Relaxed surfaces of Tl2GeTe4 (Pnma)

Miller indices refer to the conventional cell with roughly a = 11.6 Å, b = 11.4 Å, c = 7.2 Å. A slab's termination, or an adsorbate's site, needn't be the most stable one. Unless it was free, the lattice is the bulk crystal's, which may come from another functional.

A (100) slab (4 Ge, 16 Te and 8 Tl atoms), relaxed in r2SCAN+rVV10 with the first 12 atoms held:
28
Lattice="7.1084 0 0 0 11.3849 0 0 0 25.3653" pbc="T T F"
Te 4.203 0.781 10.797
Te 4.203 4.911 10.797
Te 6.166 8.539 10.915
Tl 0.684 0.67 11.358
Tl 0.684 5.022 11.358
Te 2.197 8.539 12.39
Te 5.751 2.846 12.975
Tl 4.239 6.363 14.007
Tl 4.239 10.715 14.007
Te 2.612 2.846 14.451
Te 0.649 6.474 14.569
Te 0.649 10.603 14.569
Te 4.915 2.846 7.22
Tl 6.253 5.806 8.189
Tl 6.253 11.271 8.189
Te 0.851 2.846 8.72
Te 2.933 6.487 8.812
Te 2.933 10.59 8.812
Ge 3.403 2.846 9.261
Ge 3.711 8.539 10.246
Ge 0.157 2.846 15.119
Ge 6.957 8.539 16.104
Te 6.487 0.795 16.553
Te 6.487 4.898 16.553
Te 4.405 8.539 16.646
Tl 2.699 0.114 17.177
Tl 2.699 5.579 17.177
Te 1.361 8.539 18.145

A (101) slab (8 Ge, 32 Te and 16 Tl atoms), relaxed in r2SCAN+rVV10 with the first 18 atoms held:
56
Lattice="11.3849 0 0 0 13.5623 0 0 0 26.0761" pbc="T T F"
Te 0.781 2.376 11.089
Te 4.911 2.376 11.089
Te 2.846 6.322 11.649
Tl 6.363 12.59 11.636
Tl 10.715 12.59 11.636
Te 8.539 10.143 12.528
Te 8.539 1.447 12.822
Tl 6.363 5.091 12.802
Tl 10.715 5.091 12.802
Tl 0.67 8.471 13.275
Tl 5.022 8.471 13.275
Te 2.846 12.115 13.254
Te 2.846 3.42 13.549
Tl 0.67 0.973 14.44
Tl 5.022 0.973 14.44
Te 8.539 7.241 14.428
Te 6.474 11.187 14.988
Te 10.603 11.187 14.988
Te 2.846 2.588 7.325
Te 2.846 7.229 7.407
Tl 0.286 11.924 7.601
Tl 5.406 11.924 7.601
Tl 0.834 4.875 8.634
Tl 4.858 4.875 8.634
Te 8.539 11.365 8.719
Te 6.472 1.483 8.928
Te 10.606 1.483 8.928
Ge 2.846 1.597 9.636
Te 2.846 12.589 9.647
Ge 2.846 8.105 9.763
Te 6.53 7.583 9.905
Te 10.548 7.583 9.905
Ge 8.539 9.232 10.106
Te 0.828 9.836 10.095
Te 4.865 9.836 10.095
Te 8.539 4.831 10.297
Ge 8.539 2.246 10.384
Ge 2.846 11.317 15.692
Te 2.846 8.731 15.779
Te 6.52 3.727 15.981
Te 10.557 3.727 15.981
Ge 2.846 4.33 15.97
Te 0.837 5.979 16.172
Te 4.855 5.979 16.172
Ge 8.539 5.457 16.313
Te 8.539 0.974 16.429
Ge 8.539 11.966 16.44
Te 0.779 12.08 17.148
Te 4.913 12.08 17.148
Te 2.846 2.197 17.357
Tl 6.527 8.687 17.442
Tl 10.551 8.687 17.442
Tl 5.978 1.638 18.475
Tl 11.099 1.638 18.475
Te 8.539 6.333 18.669
Te 8.539 10.974 18.751

A (301) slab (16 Ge, 64 Te and 32 Tl atoms), relaxed in r2SCAN+rVV10 with the first 58 atoms held:
112
Lattice="11.3849 0 0 0 24.2523 0 0 0 30.4131" pbc="T T F"
Te 8.539 11.805 11.764
Te 2.846 0.696 11.879
Te 6.474 3.219 12.324
Te 10.603 3.219 12.324
Te 8.539 7.612 12.357
Te 6.474 14.204 12.942
Te 10.603 14.204 12.942
Tl 0.67 19.723 12.87
Tl 5.022 19.723 12.87
Ge 2.846 3.019 13.051
Te 8.539 21.544 13.057
Ge 2.846 14.922 13.171
Te 8.539 18.081 13.255
Tl 0.67 6.393 13.522
Tl 5.022 6.393 13.522
Tl 6.363 24.11 13.506
Tl 10.715 24.11 13.506
Te 2.846 12.422 13.773
Ge 8.539 15.581 13.856
Ge 8.539 3.232 13.977
Te 2.846 8.959 13.971
Te 0.781 16.299 14.085
Te 4.911 16.299 14.085
Tl 6.363 10.78 14.158
Tl 10.715 10.78 14.158
Te 0.781 3.032 14.703
Te 4.911 3.032 14.703
Te 2.846 22.89 14.671
Te 8.539 5.555 15.149
Te 2.846 18.697 15.264
Te 8.539 1.362 15.742
Te 6.474 21.221 15.71
Te 10.603 21.221 15.71
Te 6.474 7.953 16.328
Te 10.603 7.953 16.328
Tl 0.67 13.473 16.255
Tl 5.022 13.473 16.255
Te 8.539 15.293 16.442
Ge 2.846 21.02 16.436
Ge 2.846 8.671 16.557
Te 8.539 11.831 16.64
Tl 0.67 0.143 16.907
Tl 5.022 0.143 16.907
Tl 6.363 17.859 16.891
Tl 10.715 17.859 16.891
Te 2.846 6.171 17.159
Ge 8.539 9.33 17.242
Te 2.846 2.708 17.356
Ge 8.539 21.234 17.362
Tl 6.363 4.529 17.543
Tl 10.715 4.529 17.543
Te 0.781 10.048 17.471
Te 4.911 10.048 17.471
Te 2.846 16.64 18.056
Te 0.781 21.033 18.089
Te 4.911 21.033 18.089
Te 8.539 23.557 18.535
Te 2.846 12.447 18.649
Te 2.846 22.873 7.529
Te 2.846 11.201 8.191
Te 2.846 6.853 8.541
Te 6.481 9.434 8.99
Te 10.596 9.434 8.99
Tl 0.726 0.796 9.132
Tl 4.966 0.796 9.132
Ge 2.846 9.131 9.631
Te 6.496 20.626 9.564
Te 10.581 20.626 9.564
Ge 2.846 21.477 9.629
Tl 5.936 6.177 10.039
Tl 11.141 6.177 10.039
Te 2.846 18.933 10.135
Te 8.539 0.219 10.193
Tl 0.813 12.477 10.41
Tl 4.879 12.477 10.41
Ge 8.539 21.973 10.467
Ge 8.539 9.47 10.618
Te 2.846 15.282 10.62
Tl 5.887 17.044 10.886
Tl 11.191 17.044 10.886
Te 0.769 22.454 10.993
Te 4.923 22.454 10.993
Te 2.846 4.927 11.22
Te 0.775 9.178 11.328
Te 4.918 9.178 11.328
Te 6.467 15.075 19.085
Te 10.61 15.075 19.085
Te 8.539 19.325 19.193
Te 6.462 1.799 19.42
Te 10.615 1.799 19.42
Tl 0.194 7.208 19.527
Tl 5.498 7.208 19.527
Te 8.539 8.97 19.793
Ge 2.846 14.782 19.795
Ge 2.846 2.279 19.946
Tl 6.506 11.775 20.003
Tl 10.571 11.775 20.003
Te 2.846 24.033 20.22
Te 8.539 5.32 20.278
Tl 0.244 18.075 20.374
Tl 5.449 18.075 20.374
Ge 8.539 2.775 20.785
Te 0.804 3.626 20.849
Te 4.888 3.626 20.849
Ge 8.539 15.121 20.782
Tl 6.419 23.456 21.281
Tl 10.659 23.456 21.281
Te 0.789 14.818 21.423
Te 4.903 14.818 21.423
Te 8.539 17.399 21.872
Te 8.539 13.051 22.222
Te 8.539 1.379 22.884

A (201) slab (12 Ge, 48 Te and 24 Tl atoms), relaxed in r2SCAN+rVV10 with the first 37 atoms held:
84
Lattice="11.3849 0 0 0 18.3173 0 0 0 28.8995" pbc="T T F"
Te 8.539 11.892 11.682
Te 6.474 8.024 12.092
Te 10.603 8.024 12.092
Ge 2.846 8.772 12.185
Te 2.846 16.88 12.185
Te 8.539 1.437 12.735
Ge 8.539 9.546 12.736
Te 0.781 10.294 12.828
Te 4.911 10.294 12.828
Te 2.846 6.426 13.238
Te 2.846 12.869 13.543
Te 6.474 15.431 13.515
Te 10.603 15.431 13.515
Tl 6.363 4.883 13.92
Tl 10.715 4.883 13.92
Tl 0.67 0.455 14.105
Tl 5.022 0.455 14.105
Te 2.846 3.059 14.072
Ge 2.846 15.368 14.266
Ge 8.539 15.749 15.137
Te 8.539 9.741 15.33
Tl 6.363 12.346 15.298
Tl 10.715 12.346 15.298
Tl 0.67 7.917 15.483
Tl 5.022 7.917 15.483
Te 0.781 15.687 15.888
Te 4.911 15.687 15.888
Te 8.539 18.249 15.859
Te 8.539 6.375 16.165
Te 6.474 2.507 16.574
Te 10.603 2.507 16.574
Ge 2.846 3.254 16.667
Te 2.846 11.363 16.668
Ge 8.539 4.029 17.218
Te 8.539 14.238 17.217
Te 0.781 4.777 17.311
Te 4.911 4.777 17.311
Te 6.497 13.619 7.467
Te 10.581 13.619 7.467
Te 8.539 17.487 7.781
Te 2.846 4.178 7.899
Te 0.748 15.918 7.994
Te 4.944 15.918 7.994
Ge 2.846 14.463 8.31
Ge 8.539 15.017 8.31
Te 2.846 11.988 8.823
Te 6.492 2.648 9.078
Te 10.585 2.648 9.078
Te 2.846 18.239 9.174
Te 2.846 8.654 9.607
Tl 5.966 10.457 9.608
Tl 11.111 10.457 9.608
Ge 2.846 2.441 9.72
Tl 0.741 5.804 9.825
Tl 4.952 5.804 9.825
Tl 6.537 17.773 10.601
Tl 10.541 17.773 10.601
Ge 8.539 2.976 10.682
Te 8.539 14.993 10.884
Tl 0.525 13.659 11.057
Tl 5.168 13.659 11.057
Te 0.803 2.807 11.388
Te 4.889 2.807 11.388
Te 8.539 5.479 11.439
Te 2.846 0.843 17.696
Te 2.846 7.291 18.011
Te 6.48 9.997 17.957
Te 10.597 9.997 17.957
Tl 5.973 17.65 18.175
Tl 11.105 17.65 18.175
Te 2.846 15.909 18.392
Tl 0.592 13.306 18.559
Tl 5.101 13.306 18.559
Ge 2.846 9.822 18.714
Tl 6.473 7.04 19.541
Tl 10.604 7.04 19.541
Ge 8.539 10.464 19.611
Tl 0.193 2.634 19.711
Tl 5.499 2.634 19.711
Te 8.539 4.102 19.8
Te 8.539 12.883 20.233
Te 0.794 10.2 20.288
Te 4.899 10.2 20.288
Te 8.539 8.679 21.415
